Relaxed surfaces of Ag2CdGeS4 (Pmn21)

Miller indices refer to the conventional cell with roughly a = 8.0 Å, b = 6.9 Å, c = 6.6 Å. A slab's termination, or an adsorbate's site, needn't be the most stable one. Unless it was free, the lattice is the bulk crystal's, which may come from another functional.

A (110) slab (8 Ag, 4 Cd, 4 Ge and 16 S atoms), relaxed in r2SCAN+rVV10 with the first 12 atoms held:
32
Lattice="6.6305 0 0 0 10.4662 0 0 0 23.6927" pbc="T T F"
S 4.049 7.549 10.016
Ag 6.541 7.436 10.204
S 0.734 3.115 10.89
Ag 3.226 2.917 10.986
S 4.144 0.56 11.156
Cd 0.061 0.674 11.281
Cd 3.376 6.939 12.412
S 0.828 7.053 12.536
Ag 6.541 4.696 12.707
S 4.049 4.498 12.802
Ag 3.226 0.177 13.488
S 0.734 0.064 13.677
S 0.742 2.496 7.188
S 3.986 10.126 7.573
Ag 6.282 0.41 7.939
Cd 3.045 1.936 7.887
S 0.532 5.859 8.341
Ge 0.015 3.81 8.842
S 4.389 3.793 8.807
Ag 2.862 5.715 8.877
S 1.105 9.61 9.579
Ge 3.333 9.604 9.635
Ge 0.018 8.475 14.057
S 4.42 8.469 14.114
Ag 6.177 1.898 14.816
S 1.074 3.82 14.885
Ge 3.331 3.802 14.851
S 3.848 1.754 15.352
Cd 6.36 5.677 15.806
Ag 2.966 7.202 15.753
S 0.67 7.953 16.119
S 4.057 5.117 16.504

A (230) slab (24 Ag, 12 Cd, 12 Ge and 48 S atoms), relaxed in r2SCAN+rVV10 with the first 48 atoms held:
96
Lattice="6.6305 0 0 0 27.1439 0 0 0 28.4452" pbc="T T F"
Ag 6.541 21.066 11.219
Ag 6.541 7.363 11.298
Ge 0.028 14.215 11.26
S 4.438 14.237 11.297
S 0.734 16.333 11.281
S 4.049 20.853 11.275
Cd 3.376 23.324 11.36
S 0.828 23.412 11.504
S 4.144 10.703 12.922
Cd 0.061 10.791 13.066
S 4.049 17.782 13.145
S 1.123 19.877 13.13
Ag 3.226 26.752 13.128
Ag 6.541 4.193 13.229
Ag 3.226 13.049 13.207
S 0.734 13.262 13.151
Ge 3.343 19.9 13.166
S 4.049 3.981 13.284
Ag 6.541 17.635 13.308
Ge 0.028 24.486 13.269
S 4.438 24.509 13.306
S 0.734 26.605 13.291
Cd 3.376 6.451 13.369
S 0.828 6.539 13.514
S 4.144 20.974 14.931
S 1.123 3.005 15.139
Ag 3.226 9.879 15.137
Cd 0.061 21.062 15.076
S 4.049 0.909 15.154
Ge 3.343 3.027 15.176
Ag 6.541 14.465 15.238
Ag 3.226 23.321 15.217
S 0.734 23.533 15.161
Ag 6.541 0.762 15.317
Ge 0.028 7.614 15.279
S 4.438 7.636 15.316
S 0.734 9.732 15.3
S 4.049 14.252 15.294
Cd 3.376 16.723 15.379
S 0.828 16.811 15.523
S 4.144 4.102 16.941
Cd 0.061 4.19 17.085
S 1.123 13.276 17.149
Ag 3.226 20.151 17.147
Ag 3.226 6.448 17.226
S 0.734 6.661 17.17
S 4.049 11.181 17.164
Ge 3.343 13.299 17.185
S 3.911 0.19 7.231
S 0.705 3.117 7.329
Ag 6.163 0.991 7.665
Cd 2.978 2.368 7.969
S 4.324 4.144 9.064
S 0.496 6.205 9.126
S 3.903 24.297 9.079
S 1.03 26.554 9.054
Ge 6.576 4.106 9.184
S 3.986 10.457 9.226
Ge 3.272 26.41 9.158
S 0.762 13.289 9.371
Ag 2.801 5.983 9.746
Ag 6.287 11.102 9.693
Ag 6.218 24.646 9.727
Cd 3.073 12.65 9.966
S 4.018 0.51 10.874
Cd 6.592 0.544 11.082
S 0.629 3.024 11.058
Ag 3.157 3.012 11.058
S 1.116 9.606 11.11
S 4.077 7.499 11.197
Ge 3.34 9.588 11.172
Ag 3.045 16.147 11.67
Ag 6.36 11.367 16.775
S 0.761 20.015 17.249
Ge 0.024 17.926 17.273
S 4.431 17.908 17.335
S 3.944 24.49 17.387
Ag 6.472 24.502 17.387
Cd 3.276 26.97 17.363
S 0.703 27.003 17.571
Cd 6.388 14.864 18.479
Ag 2.903 2.868 18.718
Ag 6.116 21.531 18.699
Ag 2.972 16.412 18.752
S 4.077 14.224 19.075
S 0.671 17.057 19.219
Ge 6.588 1.104 19.287
S 3.812 21.309 19.319
Ge 3.261 23.408 19.261
S 4.345 0.96 19.391
S 0.588 3.217 19.366
S 1.008 23.37 19.381
Cd 6.293 25.146 20.476
Ag 2.848 26.522 20.78
S 4.021 24.397 21.117
S 0.596 0.18 21.214
